Relaxed crystal structures

Mg3CrS4 (I4/mcm), relaxed in HSE06:
{"group": "I4/mcm", "cell": {"a": 7.385, "c": 10.224}, "sites": [["Cr", "4d", 0, 0.5, 0], ["Mg", "4c", 0, 0, 0], ["Mg", "8e", 0.25, 0.25, 0.25], ["S", "4b", 0, 0.5, 0.25], ["S", "8h", 0.234, 0.734, 0], ["S", "4a", 0, 0, 0.25]]}
